Relaxed crystal structures

La2MoN3 (C2/m), relaxed in r2SCAN:
{"group": "C2/m", "cell": {"a": 13.724, "b": 3.628, "c": 8.035, "beta": 107.05}, "sites": [["La", "4i", 0.3542, 0, 0.4123], ["La", "4i", 0.354, 0, 0.9411], ["Mo", "4i", 0.0106, 0, 0.2554], ["N", "2a", 0, 0, 0], ["N", "2c", 0, 0, 0.5], ["N", "4i", 0.1549, 0, 0.3274], ["N", "4i", 0.1586, 0, 0.8288]]}
